Relaxed structures from a DFT study of gaseous Co(SiH3)(CO)3; name: tricarbonyl(silyl)cobalt

They can include metastable forms and fragments. An ion may have rearranged or come apart. Learned potentials proposed many of the starting structures.

The neutral form of Co(SiH3)(CO)3 (3 C, 1 Co, 3 H, 3 O and 1 Si atoms, singlet), relaxed in ωB97X-D3(BJ):
11
pbc="F F F"
Co -0.297 0.306 0.123
Si 0.822 -1.353 -0.562
H 1.321 -2.471 0.274
H -0.763 -1.277 -0.574
H 1.383 -1.524 -1.924
C 0.285 0.066 1.774
O 0.699 -0.039 2.831
C 0.357 1.336 -1.156
O 0.815 2.032 -1.934
C -1.826 1.189 0.467
O -2.797 1.735 0.68

The cation of Co(SiH3)(CO)3 (3 C, 1 Co, 3 H, 3 O and 1 Si atoms, charge +1, doublet), relaxed in ωB97X-D3(BJ):
11
pbc="F F F"
Co -0.277 0.527 -0.316
Si 0.698 -1.4 0.713
H -0.242 -2.535 0.653
H 0.878 -0.885 2.089
H 1.98 -1.732 0.065
C -1.056 2.15 -1.046
O -1.501 3.087 -1.465
C 1.51 0.856 -0.678
O 2.586 1.078 -0.904
C -1.817 -0.324 0.27
O -2.759 -0.82 0.621

The anion of Co(SiH3)(CO)3 (3 C, 1 Co, 3 H, 3 O and 1 Si atoms, charge -1, doublet), relaxed in ωB97X-D3(BJ):
11
pbc="F F F"
Co -0.105 0.815 0.63
Si 0.125 -0.971 -0.751
H 1.533 -1.46 -0.98
H -0.579 -2.236 -0.327
H -0.377 -0.792 -2.162
C 0.655 -0.096 1.938
O 1.16 -0.777 2.723
C 0.887 1.788 -0.459
O 1.543 2.337 -1.237
C -1.856 0.757 0.416
O -2.986 0.634 0.209
